Relaxed crystal structures

FeCoGe2 (Pm-3m), relaxed in r2SCAN:
{"group": "Pm-3m", "cell": {"a": 5.793}, "sites": [["Fe", "1a", 0, 0, 0], ["Fe", "3d", 0.5, 0, 0], ["Co", "1b", 0.5, 0.5, 0.5], ["Co", "3c", 0, 0.5, 0.5], ["Ge", "8g", 0.2508, 0.2508, 0.2508]]}

FeCoGe2 (C2/m), relaxed in r2SCAN:
{"group": "C2/m", "cell": {"a": 11.837, "b": 3.854, "c": 4.87, "beta": 104.21}, "sites": [["Fe", "2a", 0, 0, 0], ["Fe", "2c", 0, 0, 0.5], ["Co", "4i", 0.2013, 0, 0.323], ["Ge", "4i", 0.1911, 0, 0.8234], ["Ge", "4i", 0.5824, 0, 0.3212]]}

FeCoGe2 (R3m), relaxed in r2SCAN:
{"group": "R3m", "cell": {"a": 4.004, "c": 68.897}, "sites": [["Ge", "3a", 0, 0, 0], ["Fe", "3a", 0, 0, 0.6768], ["Fe", "3a", 0, 0, 0.3543], ["Co", "3a", 0, 0, 0.0358], ["Ge", "3a", 0, 0, 0.7131], ["Co", "3a", 0, 0, 0.3921], ["Fe", "3a", 0, 0, 0.0705], ["Co", "3a", 0, 0, 0.7491], ["Ge", "3a", 0, 0, 0.428], ["Co", "3a", 0, 0, 0.1065], ["Fe", "3a", 0, 0, 0.7846], ["Co", "3a", 0, 0, 0.4641], ["Fe", "3a", 0, 0, 0.1433], ["Ge", "3a", 0, 0, 0.8208], ["Ge", "3a", 0, 0, 0.8566], ["Ge", "3a", 0, 0, 0.5352], ["Ge", "3a", 0, 0, 0.571], ["Ge", "3a", 0, 0, 0.2496], ["Ge", "3a", 0, 0, 0.2853], ["Ge", "3a", 0, 0, 0.9639]]}

FeCoGe2 (R3m), relaxed in r2SCAN:
{"group": "R3m", "cell": {"a": 4.013, "c": 66.068}, "sites": [["Ge", "3a", 0, 0, 0], ["Fe", "3a", 0, 0, 0.341], ["Fe", "3a", 0, 0, 0.688], ["Co", "3a", 0, 0, 0.0361], ["Ge", "3a", 0, 0, 0.3797], ["Co", "3a", 0, 0, 0.7265], ["Fe", "3a", 0, 0, 0.0725], ["Co", "3a", 0, 0, 0.4177], ["Ge", "3a", 0, 0, 0.7639], ["Co", "3a", 0, 0, 0.1104], ["Fe", "3a", 0, 0, 0.4545], ["Co", "3a", 0, 0, 0.8014], ["Fe", "3a", 0, 0, 0.1488], ["Ge", "3a", 0, 0, 0.4917], ["Ge", "3a", 0, 0, 0.1877], ["Ge", "3a", 0, 0, 0.8686], ["Ge", "3a", 0, 0, 0.9058], ["Ge", "3a", 0, 0, 0.585], ["Ge", "3a", 0, 0, 0.6221], ["Ge", "3a", 0, 0, 0.303]]}

FeCoGe2 (R-3m), relaxed in r2SCAN:
{"group": "R-3m", "cell": {"a": 4.017, "c": 184.383}, "sites": [["Fe", "6c", 0, 0, 0.6693], ["Fe", "6c", 0, 0, 0.0066], ["Ge", "6c", 0, 0, 0.3445], ["Co", "6c", 0, 0, 0.6827], ["Fe", "6c", 0, 0, 0.0201], ["Co", "6c", 0, 0, 0.3581], ["Ge", "6c", 0, 0, 0.6959], ["Co", "6c", 0, 0, 0.0337], ["Fe", "6c", 0, 0, 0.3714], ["Co", "6c", 0, 0, 0.7092], ["Ge", "6c", 0, 0, 0.047], ["Co", "6c", 0, 0, 0.3849], ["Fe", "6c", 0, 0, 0.7226], ["Co", "6c", 0, 0, 0.0604], ["Ge", "6c", 0, 0, 0.3985], ["Co", "6c", 0, 0, 0.7356], ["Fe", "6c", 0, 0, 0.0742], ["Fe", "6c", 0, 0, 0.4124], ["Ge", "6c", 0, 0, 0.7485], ["Ge", "6c", 0, 0, 0.426], ["Ge", "6c", 0, 0, 0.0978], ["Ge", "6c", 0, 0, 0.1111], ["Ge", "6c", 0, 0, 0.7822], ["Ge", "6c", 0, 0, 0.7956], ["Ge", "6c", 0, 0, 0.4667], ["Ge", "6c", 0, 0, 0.48], ["Ge", "6c", 0, 0, 0.1511], ["Ge", "6c", 0, 0, 0.1644]]}

FeCoGe2 (P6/mmm), relaxed in r2SCAN:
{"group": "P6/mmm", "cell": {"a": 4.944, "c": 7.944}, "sites": [["Fe", "3f", 0.5, 0, 0], ["Co", "3g", 0.5, 0, 0.5], ["Ge", "1a", 0, 0, 0], ["Ge", "1b", 0, 0, 0.5], ["Ge", "4h", "1/3", "2/3", 0.2603]]}

FeCoGe2 (Cmmm), relaxed in r2SCAN:
{"group": "Cmmm", "cell": {"a": 4.91, "b": 8.69, "c": 7.879}, "sites": [["Fe", "4e", 0.25, 0.25, 0], ["Co", "2b", 0.5, 0, 0], ["Co", "4f", 0.25, 0.25, 0.5], ["Fe", "2c", 0.5, 0, 0.5], ["Ge", "2a", 0, 0, 0], ["Ge", "2d", 0, 0, 0.5], ["Ge", "8n", 0, 0.3362, 0.2519]]}

FeCoGe2 (P-31m), relaxed in r2SCAN:
{"group": "P-31m", "cell": {"a": 4.958, "c": 47.616}, "sites": [["Fe", "6k", 0.4991, 0, 0.2099], ["Fe", "6k", 0.4997, 0, 0.0434], ["Fe", "6k", 0.5002, 0, 0.3765], ["Co", "6k", 0.4691, 0, 0.1267], ["Co", "6k", 0.4685, 0, 0.2932], ["Co", "6k", 0.4716, 0, 0.5403], ["Ge", "2c", "1/3", "2/3", 0], ["Ge", "2d", "1/3", "2/3", 0.5], ["Ge", "2e", 0, 0, 0.0421], ["Ge", "2e", 0, 0, 0.1265], ["Ge", "2e", 0, 0, 0.21], ["Ge", "2e", 0, 0, 0.2933], ["Ge", "2e", 0, 0, 0.3766], ["Ge", "2e", 0, 0, 0.4597], ["Ge", "4h", "1/3", "2/3", 0.0868], ["Ge", "4h", "1/3", "2/3", 0.1666], ["Ge", "4h", "1/3", "2/3", 0.2534], ["Ge", "4h", "1/3", "2/3", 0.3331], ["Ge", "4h", "1/3", "2/3", 0.4199]]}
